Relaxed structures from a DFT study of interstitial H near the interface of SiO2 on the polar faces of GaN

They can include metastable forms and reference structures, such as a clean host or a free molecule. Learned potentials proposed many of the starting structures, and made any amorphous part.

A periodic cell (Ga79H7N75O73Si33, charge +1), relaxed in r2SCAN:
267
Lattice="11.4786 0 0 -0.4415 11.4701 0 0.483 -0.349 25.1699" pbc="T T T"
N 2.305 8.838 0.42
N 8.468 7.147 0.484
N 4.53 11.093 0.541
N 5.383 7.998 0.626
N 9.386 4.174 0.687
N 6.242 4.887 0.733
N 3.216 5.734 0.696
N 0.117 6.473 0.697
N 1.871 0.461 0.821
N 7.199 1.979 0.848
N 1.015 3.476 0.83
N 10.743 9.522 0.774
N 10.331 1.227 0.86
N 4.104 2.717 0.947
N 7.727 10.329 0.955
Ga 6.683 0.183 1.198
Ga 10.253 7.711 1.246
Ga 7.172 8.432 1.223
Ga 4.062 9.332 1.204
Ga 3.691 0.883 1.333
Ga 8.013 5.402 1.272
Ga 1.874 7.056 1.254
Ga 1.051 10.081 1.304
Ga 8.98 2.435 1.43
Ga 2.763 3.999 1.425
Ga 11.124 4.737 1.353
Ga 4.982 6.197 1.357
Ga 9.584 10.915 1.372
Ga 0.578 1.722 1.488
Ga 5.863 3.202 1.52
N 6.714 0.152 3.234
N 1.893 7.044 3.237
N 10.242 7.772 3.231
N 7.173 8.482 3.198
N 4.093 9.312 3.201
Ga 7.644 10.325 3.175
N 3.674 0.884 3.313
N 11.142 4.719 3.309
N 8.056 5.487 3.255
N 4.982 6.256 3.299
N 1.018 10.066 3.266
N 9.457 10.852 3.334
N 0.579 1.675 3.406
N 8.949 2.427 3.376
N 5.864 3.187 3.429
N 2.764 3.975 3.356
Ga 3.211 5.768 3.943
Ga 0.117 6.517 3.902
Ga 8.507 7.254 3.934
Ga 5.405 8.047 3.919
Ga 2.345 8.811 3.924
Ga 10.741 9.53 3.94
Ga 4.544 11.075 3.94
Ga 1.908 0.373 3.961
Ga 10.286 1.168 4.018
Ga 7.188 1.894 3.995
Ga 4.077 2.675 3.997
Ga 0.998 3.473 3.994
Ga 9.374 4.234 3.964
Ga 6.309 4.995 3.98
H 7.62 10.334 5.149
N 1.892 0.375 5.912
N 7.17 1.905 5.932
N 4.074 2.687 5.945
N 0.995 3.459 5.922
N 9.369 4.234 5.91
N 6.301 5 5.924
N 3.226 5.76 5.887
N 0.121 6.52 5.871
N 8.499 7.276 5.894
N 5.431 8.049 5.888
N 2.354 8.825 5.884
N 10.744 9.556 5.891
N 4.552 11.088 5.907
N 10.286 1.153 5.96
N 7.638 10.326 6.159
Ga 8.936 2.443 6.545
Ga 11.146 4.727 6.536
Ga 1.904 7.034 6.506
Ga 10.268 7.787 6.544
Ga 6.709 0.168 6.633
Ga 3.646 0.889 6.557
Ga 0.598 1.673 6.57
Ga 5.853 3.216 6.557
Ga 2.748 3.99 6.559
Ga 8.053 5.497 6.596
Ga 4.977 6.265 6.577
Ga 7.173 8.489 6.63
Ga 4.114 9.31 6.577
Ga 1.022 10.074 6.579
Ga 9.473 10.83 6.608
N 1.928 7.04 8.431
N 3.642 0.893 8.506
N 0.604 1.663 8.523
N 8.918 2.443 8.468
N 5.844 3.222 8.502
N 2.718 4.003 8.496
N 11.14 4.709 8.475
N 4.987 6.27 8.537
N 10.259 7.795 8.493
N 4.129 9.311 8.546
N 9.445 10.807 8.534
N 6.753 0.14 8.566
N 8.032 5.503 8.557
N 7.194 8.542 8.571
N 1.016 10.084 8.553
Ga 10.271 1.176 9.044
Ga 0.159 6.515 9.007
Ga 4.049 2.721 9.072
Ga 9.372 4.213 9.139
Ga 1.905 0.392 9.239
Ga 7.163 1.952 9.161
Ga 0.976 3.454 9.196
Ga 6.261 4.98 9.248
Ga 3.211 5.766 9.184
Ga 8.516 7.271 9.225
Ga 5.45 8.02 9.235
Ga 2.337 8.788 9.151
Ga 10.755 9.531 9.238
Ga 7.674 10.335 9.198
Ga 4.533 11.124 9.158
N 10.23 1.186 10.914
N 0.223 6.519 10.87
N 3.986 2.755 10.953
N 7.124 1.958 11.102
N 9.355 4.203 11.075
N 3.224 5.763 11.104
N 2.373 8.796 11.097
N 7.74 10.364 11.137
N 4.53 11.146 11.133
N 0.899 3.426 11.216
N 8.51 7.265 11.193
N 5.48 8.05 11.245
N 1.927 0.405 11.29
N 6.213 4.954 11.258
N 10.791 9.481 11.267
Ga 4.123 9.337 11.517
Ga 11.105 4.84 11.613
Ga 6.798 0.159 11.723
Ga 0.433 1.57 11.729
Ga 8.921 2.417 11.691
Ga 5.715 3.119 11.744
Ga 10.351 7.586 11.696
Ga 9.539 10.906 11.703
Ga 3.745 1.049 11.763
Ga 2.717 3.997 11.801
Ga 8.014 5.444 11.782
Ga 1.892 6.995 11.794
Ga 7.271 8.613 11.909
Ga 1.097 10.033 11.929
Ga 4.909 6.263 11.972
O 10.629 6.044 13.061
O 10.972 0.335 13.201
O 4.879 2.044 13.215
H 2.734 3.938 13.325
H 1.677 6.934 13.302
O 8.939 1.988 13.45
O 6.653 -0.164 13.462
O 8.182 5.299 13.569
O 7.408 8.932 13.7
O 1.479 9.782 13.67
O 4.796 6.384 13.792
Si 9.831 0.93 14.273
Si 9.603 5.58 14.253
Si 7.084 10.354 14.421
Si 4.963 2.431 14.822
O 8.514 11.113 14.756
O 6.06 3.647 14.87
O 3.155 8.085 14.918
O 10.144 4.249 14.965
Si 2.396 9.512 14.953
O 3.568 10.649 14.951
Si 3.928 6.679 15.127
O 3.513 2.915 15.343
O 2.819 5.489 15.325
O 9.625 6.836 15.275
O 10.584 1.682 15.487
O 5.447 1.208 15.748
O 0.984 3.504 15.685
O 6.115 10.244 15.73
Si 10.897 3.211 15.945
Si 2.494 4.027 15.938
O 7.372 5.854 16.032
Si 4.75 11.088 15.98
Si 6.778 4.325 16.162
O 1.548 9.614 16.313
Si 8.522 6.956 16.439
O 4.786 6.797 16.537
O 7.905 3.307 16.704
O 8.195 8.535 16.663
O 10.504 9.889 16.859
O 5.62 4.452 17.297
O 10.353 3.368 17.48
O 2.62 4.118 17.524
Si 0.498 9.617 17.512
Si 9.027 9.663 17.495
O 4.229 10.816 17.487
O 8.111 10.983 17.689
Si 5.268 5.944 17.853
O 9.12 6.481 17.867
Si 8.82 3.217 18.049
O 0.54 8.184 18.291
O 0.896 10.811 18.554
O 6.599 6.442 18.683
O 8.576 1.834 18.83
Si 2.744 4.88 18.924
O 4.061 5.832 18.917
Si 4.874 -0.16 19.014
Si 8.007 0.334 18.992
O 9.389 9.215 19.022
O 6.416 0.295 19.144
O 8.352 4.375 19.095
Si 8.132 5.982 19.055
O 1.455 5.817 19.211
O 3.979 1.17 19.277
Si 0.994 7.32 19.586
O 2.9 3.675 19.971
O 4.029 10.063 20.001
Si 1.189 -0.121 20.081
O 1.637 1.42 20.3
Si 3.119 2.115 20.285
O 2.266 8.062 20.255
O 8.143 11.1 20.346
Si 9.424 10.123 20.371
O 8.59 6.641 20.452
O 10.695 11.109 20.53
O 11.226 7.179 20.637
Si 2.874 9.397 20.933
O 1.691 10.489 21.072
Si 9.762 7.391 21.276
O 9.441 8.97 21.498
O 3.965 2.203 21.664
O 5.391 0.055 22.28
O 3.265 8.966 22.468
Si 4.846 1.477 22.78
O 9.675 6.763 22.8
O 5.77 8.918 23.314
O 4.922 4.465 23.492
O 11.064 4.576 23.521
O 2.319 5.004 23.549
O 1.14 7.627 23.48
O 6.056 2.237 23.565
O 9.745 2.228 23.587
O 8.373 4.447 23.637
O 6.967 6.536 23.61
O 1.121 1.17 23.679
Ga 5.531 10.636 23.712
O 4.25 6.898 23.753
Si 2.295 8.69 23.758
O 3.71 0.989 23.915
Ga 6.605 4.009 23.948
Ga 0.765 5.883 23.901
Si 8.531 6.983 23.911
O 8.315 8.592 23.921
O 1.615 10.175 23.871
O 9.872 10.657 23.88
O 7.719 -0.306 23.964
Si 9.793 3.766 24.031
Si 5.719 7.529 24.02
Ga 10.855 0.913 24.052
Si 3.766 5.366 24.066
Si 2.307 0.26 24.223
Si 8.43 10.129 24.3
H 11.214 9.252 24.923
H 7.664 1.659 24.992
H 1.51 3.081 24.975
H 4.673 2.397 25.102

A periodic cell (Ga79H7N75O73Si33, charge +1), relaxed in HSE06:
267
Lattice="11.4786 0 0 -0.4415 11.4701 0 0.483 -0.349 25.1699" pbc="T T T"
N 2.279 8.867 0.404
N 8.489 7.204 0.488
N 4.604 11.178 0.582
N 9.384 4.199 0.7
N 6.272 4.859 0.718
N 3.201 5.726 0.69
N 0.13 6.491 0.71
N 1.894 0.476 0.846
N 5.417 8.016 0.768
N 10.705 9.579 0.828
N 7.733 10.401 0.819
N 10.317 1.206 0.902
N 7.207 1.934 0.9
N 1.005 3.478 0.852
N 4.112 2.745 0.966
Ga 4.015 9.434 1.091
Ga 7.3 8.588 1.228
Ga 8.022 5.442 1.261
Ga 4.979 6.106 1.292
Ga 1.883 7.075 1.253
Ga 10.278 7.745 1.256
Ga 1.018 10.111 1.316
Ga 6.763 0.132 1.391
Ga 3.714 0.915 1.357
Ga 8.984 2.448 1.437
Ga 2.75 3.998 1.44
Ga 11.125 4.754 1.36
Ga 0.563 1.715 1.5
Ga 5.886 3.181 1.526
Ga 9.462 10.916 1.494
N 4.04 9.379 3.13
N 1.903 7.06 3.241
N 10.247 7.785 3.245
Ga 5.391 8.078 3.176
N 7.216 8.559 3.213
N 6.749 0.128 3.347
N 3.676 0.906 3.335
N 11.144 4.737 3.318
N 8.052 5.511 3.253
N 4.975 6.242 3.26
N 1.017 10.082 3.278
N 0.581 1.688 3.419
N 8.95 2.45 3.389
N 5.867 3.208 3.439
N 2.765 3.994 3.372
N 9.41 10.854 3.417
Ga 0.119 6.532 3.907
Ga 8.504 7.266 3.939
Ga 2.336 8.826 3.928
Ga 1.908 0.389 3.971
Ga 10.286 1.181 4.029
Ga 7.192 1.914 4.015
Ga 4.081 2.695 4.01
Ga 0.995 3.484 4.001
Ga 9.375 4.251 3.966
Ga 6.32 5.01 3.989
Ga 3.206 5.785 3.957
Ga 10.738 9.552 3.95
Ga 7.631 10.33 3.979
Ga 4.542 11.101 3.962
H 5.486 7.964 5.173
N 1.895 0.382 5.92
N 7.174 1.912 5.947
N 0.994 3.466 5.928
N 9.366 4.252 5.914
N 6.299 5.007 5.933
N 3.237 5.767 5.9
N 0.133 6.526 5.876
N 8.502 7.284 5.901
N 2.36 8.831 5.888
N 10.747 9.559 5.9
N 7.633 10.315 5.93
N 4.545 11.082 5.922
N 10.285 1.167 5.97
N 4.078 2.697 5.956
N 5.438 8.034 6.176
Ga 8.939 2.456 6.545
Ga 11.146 4.734 6.538
Ga 1.909 7.04 6.518
Ga 10.279 7.791 6.544
Ga 6.756 0.127 6.582
Ga 3.649 0.898 6.564
Ga 0.594 1.675 6.573
Ga 5.86 3.21 6.567
Ga 2.743 3.991 6.567
Ga 8.053 5.512 6.607
Ga 4.074 9.347 6.638
Ga 1.012 10.084 6.582
Ga 9.419 10.826 6.554
Ga 4.967 6.201 6.668
Ga 7.256 8.564 6.66
N 1.932 7.043 8.442
N 6.764 0.131 8.532
N 3.645 0.897 8.51
N 0.608 1.664 8.523
N 8.921 2.451 8.467
N 5.846 3.225 8.508
N 2.717 4.008 8.503
N 11.14 4.713 8.476
N 10.263 7.794 8.494
N 9.434 10.807 8.498
N 8.029 5.509 8.565
N 4.984 6.253 8.597
N 7.212 8.557 8.591
N 4.122 9.317 8.586
N 1.017 10.087 8.554
Ga 10.27 1.171 9.021
Ga 0.159 6.517 9.011
Ga 7.166 1.943 9.141
Ga 4.05 2.725 9.074
Ga 9.373 4.217 9.137
Ga 1.908 0.393 9.238
Ga 0.973 3.454 9.196
Ga 3.201 5.762 9.215
Ga 8.523 7.273 9.234
Ga 5.462 8.021 9.243
Ga 2.326 8.791 9.17
Ga 10.747 9.54 9.22
Ga 7.681 10.349 9.2
Ga 4.547 11.137 9.155
Ga 6.271 4.969 9.279
N 10.233 1.18 10.893
N 0.22 6.518 10.873
N 3.987 2.757 10.954
N 7.124 1.954 11.084
N 9.354 4.203 11.07
N 3.217 5.76 11.13
N 2.372 8.796 11.108
N 7.744 10.371 11.136
N 4.534 11.151 11.126
N 0.892 3.425 11.21
N 8.511 7.265 11.199
N 5.481 8.051 11.247
N 1.93 0.405 11.286
N 6.217 4.949 11.277
N 10.79 9.483 11.254
Ga 4.125 9.341 11.496
Ga 11.101 4.84 11.612
Ga 6.801 0.162 11.719
Ga 0.432 1.569 11.71
Ga 8.923 2.412 11.667
Ga 5.718 3.112 11.742
Ga 10.351 7.59 11.69
Ga 9.542 10.909 11.691
Ga 3.746 1.049 11.751
Ga 2.709 3.988 11.804
Ga 8.021 5.443 11.792
Ga 1.885 6.998 11.806
Ga 7.271 8.619 11.904
Ga 1.093 10.035 11.931
Ga 4.91 6.263 11.981
O 10.624 6.041 13.06
O 10.969 0.342 13.18
O 4.877 2.05 13.211
H 2.71 3.897 13.33
H 1.647 6.943 13.315
O 8.95 1.991 13.425
O 6.645 -0.16 13.454
O 8.192 5.289 13.574
O 7.401 8.946 13.69
O 1.482 9.776 13.67
O 4.785 6.386 13.798
Si 9.832 0.933 14.253
Si 9.609 5.573 14.258
Si 7.079 10.364 14.41
O 8.51 11.121 14.73
Si 4.954 2.421 14.819
O 6.054 3.63 14.885
O 3.136 8.064 14.931
O 10.155 4.25 14.973
Si 2.385 9.493 14.957
O 3.562 10.619 14.967
Si 3.916 6.664 15.132
O 3.504 2.906 15.334
O 2.809 5.471 15.312
O 9.617 6.823 15.284
O 10.584 1.679 15.468
O 5.422 1.192 15.741
O 0.981 3.487 15.695
O 6.117 10.25 15.72
Si 10.894 3.199 15.947
Si 2.488 4.014 15.932
O 7.362 5.836 16.037
Si 4.745 11.074 15.982
Si 6.773 4.309 16.174
O 1.526 9.589 16.306
Si 8.512 6.935 16.445
O 4.77 6.768 16.545
O 7.903 3.296 16.712
O 8.184 8.511 16.672
O 10.489 9.864 16.852
O 5.621 4.434 17.309
O 10.346 3.339 17.48
O 2.629 4.113 17.514
Si 0.481 9.592 17.505
Si 9.017 9.642 17.494
O 4.242 10.802 17.492
O 8.105 10.963 17.69
Si 5.263 5.923 17.86
O 9.107 6.454 17.868
Si 8.816 3.196 18.053
O 0.526 8.163 18.286
O 0.882 10.79 18.536
O 6.594 6.418 18.691
O 8.566 1.812 18.828
Si 2.742 4.861 18.918
O 4.06 5.808 18.927
Si 4.879 -0.186 19.022
Si 8.006 0.312 18.994
O 9.385 9.2 19.015
O 8.353 4.351 19.101
Si 8.125 5.956 19.058
O 6.418 0.267 19.159
O 1.452 5.795 19.198
O 3.987 1.144 19.286
Si 0.987 7.295 19.574
O 2.889 3.647 19.953
O 4.029 10.036 20.002
Si 1.186 -0.147 20.062
O 2.263 8.036 20.23
O 1.64 1.39 20.286
Si 3.115 2.092 20.276
O 8.149 11.081 20.341
O 8.589 6.618 20.449
Si 9.429 10.107 20.36
O 10.695 11.094 20.51
O 11.225 7.145 20.63
Si 2.866 9.364 20.92
O 1.683 10.454 21.044
Si 9.763 7.369 21.266
O 9.457 8.948 21.475
O 3.944 2.199 21.66
O 5.342 0.049 22.321
O 3.236 8.917 22.454
Si 4.82 1.485 22.785
O 9.661 6.758 22.796
O 4.941 4.484 23.499
O 11.068 4.603 23.548
O 2.337 5.076 23.516
O 1.095 7.668 23.51
O 5.707 8.991 23.536
O 6.042 2.234 23.556
O 9.78 2.242 23.625
O 8.375 4.435 23.629
O 6.98 6.583 23.686
Si 2.263 8.721 23.748
O 7.822 -0.232 23.762
O 1.129 1.217 23.752
O 4.301 6.913 23.833
O 9.94 10.659 23.821
Ga 5.632 10.758 23.76
O 3.705 1.047 23.948
Ga 6.622 3.98 23.929
Ga 0.769 5.911 23.906
Si 8.549 7.047 23.918
O 8.327 8.638 23.857
O 1.642 10.224 23.86
Si 9.799 3.78 24.042
Ga 10.864 0.907 24.09
Si 3.781 5.384 24.06
Si 5.747 7.561 24.13
Si 8.47 10.188 24.217
Si 2.318 0.297 24.255
H 7.664 1.552 25.046
H 1.497 3.066 25
H 11.132 9.351 24.983
H 4.669 2.407 25.121

A periodic cell (Ga79H7N75O73Si33, charge +1), relaxed in HSE06:
267
Lattice="11.4786 0 0 -0.4415 11.4701 0 0.483 -0.349 25.1699" pbc="T T T"
N 2.311 8.841 0.432
N 8.472 7.152 0.487
N 5.387 8 0.638
N 4.534 11.098 0.554
N 9.391 4.179 0.696
N 6.244 4.889 0.741
N 3.221 5.736 0.703
N 0.123 6.475 0.708
N 1.877 0.462 0.831
N 1.019 3.479 0.84
N 10.749 9.526 0.78
N 10.334 1.232 0.869
N 7.202 1.981 0.859
N 4.108 2.717 0.955
N 7.73 10.329 0.97
Ga 6.684 0.188 1.208
Ga 7.175 8.43 1.228
Ga 4.067 9.336 1.212
Ga 3.695 0.886 1.345
Ga 8.016 5.405 1.273
Ga 1.879 7.058 1.261
Ga 10.259 7.714 1.251
Ga 1.056 10.082 1.31
Ga 8.983 2.44 1.436
Ga 2.768 4 1.43
Ga 11.129 4.74 1.36
Ga 4.985 6.198 1.362
Ga 9.591 10.919 1.375
Ga 0.581 1.724 1.492
Ga 5.865 3.204 1.526
N 6.72 0.152 3.242
N 1.897 7.047 3.242
N 10.246 7.775 3.235
N 7.177 8.485 3.201
N 4.097 9.315 3.208
Ga 7.649 10.326 3.164
N 3.677 0.886 3.321
N 11.145 4.722 3.315
N 8.059 5.49 3.256
N 4.985 6.259 3.303
N 1.022 10.068 3.27
N 9.459 10.854 3.335
N 0.582 1.677 3.409
N 8.952 2.43 3.38
N 5.867 3.19 3.434
N 2.768 3.978 3.36
Ga 3.214 5.77 3.946
Ga 0.121 6.52 3.903
Ga 8.509 7.256 3.935
Ga 5.41 8.049 3.921
Ga 2.349 8.813 3.927
Ga 10.744 9.533 3.94
Ga 4.548 11.076 3.943
Ga 1.91 0.375 3.963
Ga 10.289 1.17 4.017
Ga 7.191 1.896 3.997
Ga 4.081 2.678 4
Ga 1.001 3.475 3.995
Ga 9.377 4.237 3.965
Ga 6.312 4.997 3.98
H 7.614 10.342 5.153
N 1.893 0.378 5.912
N 7.172 1.908 5.932
N 4.077 2.69 5.945
N 0.997 3.462 5.921
N 9.37 4.238 5.91
N 6.303 5.003 5.922
N 3.227 5.763 5.888
N 0.123 6.524 5.871
N 8.5 7.279 5.894
N 5.433 8.052 5.888
N 2.356 8.827 5.885
N 10.745 9.558 5.89
N 4.554 11.09 5.909
N 10.287 1.155 5.959
N 7.638 10.329 6.158
Ga 8.938 2.446 6.54
Ga 11.148 4.73 6.532
Ga 1.905 7.037 6.505
Ga 10.27 7.79 6.542
Ga 6.711 0.171 6.632
Ga 3.647 0.891 6.554
Ga 0.599 1.675 6.567
Ga 5.856 3.219 6.554
Ga 2.75 3.993 6.556
Ga 8.054 5.501 6.593
Ga 4.979 6.268 6.574
Ga 7.175 8.492 6.628
Ga 4.115 9.312 6.575
Ga 1.023 10.077 6.575
Ga 9.474 10.832 6.605
N 1.926 7.043 8.428
N 3.642 0.895 8.501
N 0.605 1.665 8.518
N 8.919 2.447 8.463
N 5.845 3.226 8.497
N 2.718 4.006 8.492
N 11.14 4.712 8.47
N 4.987 6.272 8.532
N 10.26 7.797 8.49
N 4.13 9.314 8.544
N 1.016 10.087 8.547
N 9.446 10.809 8.53
N 6.754 0.143 8.561
N 8.032 5.506 8.552
N 7.195 8.545 8.567
Ga 10.271 1.179 9.034
Ga 0.157 6.517 9.002
Ga 4.049 2.724 9.063
Ga 9.372 4.217 9.13
Ga 2.335 8.792 9.143
Ga 4.534 11.128 9.149
Ga 1.905 0.393 9.232
Ga 7.163 1.956 9.152
Ga 0.976 3.457 9.189
Ga 6.262 4.983 9.243
Ga 3.212 5.768 9.177
Ga 8.516 7.274 9.219
Ga 5.452 8.02 9.227
Ga 10.756 9.533 9.231
Ga 7.674 10.338 9.189
N 10.231 1.188 10.902
N 3.986 2.757 10.943
N 0.217 6.52 10.864
N 7.123 1.961 11.09
N 9.353 4.207 11.064
N 3.224 5.765 11.096
N 2.372 8.801 11.086
N 7.741 10.37 11.127
N 4.528 11.149 11.122
N 0.894 3.428 11.204
N 8.509 7.269 11.186
N 5.478 8.053 11.234
N 1.927 0.407 11.28
N 6.212 4.957 11.252
N 10.791 9.483 11.259
Ga 4.122 9.34 11.492
Ga 11.101 4.843 11.604
Ga 6.797 0.163 11.709
Ga 3.744 1.052 11.745
Ga 0.433 1.573 11.712
Ga 8.921 2.42 11.674
Ga 5.713 3.122 11.731
Ga 10.348 7.589 11.685
Ga 9.541 10.911 11.687
Ga 2.713 3.998 11.785
Ga 8.016 5.447 11.775
Ga 1.89 6.999 11.778
Ga 7.268 8.62 11.896
Ga 1.097 10.035 11.924
Ga 4.906 6.267 11.965
O 10.622 6.046 13.053
O 10.97 0.345 13.181
O 4.869 2.06 13.207
H 2.725 3.929 13.313
H 1.667 6.943 13.291
O 6.649 -0.15 13.447
O 8.952 1.998 13.431
O 8.187 5.297 13.56
O 7.397 8.952 13.682
O 1.489 9.78 13.663
O 4.776 6.392 13.784
Si 9.602 5.579 14.248
Si 9.833 0.937 14.253
Si 7.079 10.371 14.403
O 8.511 11.125 14.728
Si 4.949 2.43 14.815
O 6.05 3.637 14.883
O 3.134 8.069 14.93
O 10.147 4.256 14.968
Si 2.386 9.499 14.956
O 3.564 10.625 14.966
Si 3.915 6.67 15.123
O 3.5 2.915 15.336
O 2.808 5.479 15.312
O 9.611 6.829 15.275
O 10.584 1.685 15.469
O 5.419 1.201 15.736
O 0.976 3.498 15.69
O 6.119 10.26 15.716
Si 10.89 3.208 15.941
Si 2.483 4.024 15.933
O 7.363 5.84 16.034
Si 4.746 11.083 15.979
Si 6.77 4.314 16.171
O 1.527 9.602 16.306
Si 8.512 6.94 16.442
O 4.774 6.774 16.534
O 7.898 3.301 16.712
O 8.188 8.516 16.679
O 10.493 9.864 16.863
O 5.618 4.441 17.307
O 10.343 3.35 17.476
O 2.613 4.127 17.517
Si 0.488 9.599 17.511
Si 9.021 9.645 17.504
O 4.247 10.811 17.491
O 8.112 10.967 17.698
Si 5.262 5.933 17.852
O 9.109 6.457 17.865
Si 8.815 3.205 18.051
O 0.543 8.17 18.293
O 0.882 10.796 18.547
O 6.594 6.427 18.684
O 8.568 1.822 18.828
Si 2.743 4.87 18.922
O 4.058 5.822 18.918
Si 4.883 -0.178 19.02
Si 8.01 0.321 18.997
O 9.389 9.207 19.028
O 8.352 4.36 19.101
Si 8.125 5.965 19.055
O 6.423 0.27 19.161
O 1.456 5.803 19.224
O 3.993 1.153 19.287
Si 0.991 7.306 19.589
O 2.905 3.655 19.955
O 4.03 10.046 20.002
Si 1.191 -0.136 20.072
O 1.646 1.402 20.289
Si 3.125 2.1 20.281
O 2.262 8.048 20.255
O 8.156 11.099 20.35
O 8.588 6.631 20.445
Si 9.43 10.116 20.372
O 10.702 11.096 20.531
O 11.22 7.169 20.635
Si 2.873 9.38 20.93
O 1.692 10.473 21.057
Si 9.756 7.383 21.27
O 9.441 8.961 21.495
O 3.958 2.198 21.664
O 5.395 0.068 22.303
O 3.259 8.954 22.465
Si 4.84 1.486 22.788
O 9.658 6.767 22.796
O 5.763 8.925 23.336
O 4.936 4.501 23.489
O 11.062 4.594 23.535
O 1.149 7.629 23.503
O 9.759 2.242 23.598
O 6.038 2.257 23.572
O 2.33 5.01 23.561
O 6.965 6.546 23.621
O 1.123 1.16 23.7
O 8.375 4.456 23.655
Ga 5.535 10.644 23.727
O 4.246 6.915 23.776
Si 2.308 8.687 23.768
O 3.708 1 23.924
Ga 0.778 5.885 23.913
Si 8.528 6.989 23.917
O 8.311 8.597 23.934
O 1.641 10.176 23.881
O 9.866 10.662 23.906
O 7.721 -0.304 23.991
Si 9.797 3.777 24.042
Ga 6.607 4.02 23.954
Si 5.72 7.536 24.035
Ga 10.855 0.918 24.062
Si 3.774 5.379 24.075
Si 2.315 0.26 24.237
Si 8.428 10.13 24.321
H 11.222 9.255 24.932
H 7.668 1.659 25.005
H 1.514 3.083 24.988
H 4.678 2.388 25.111
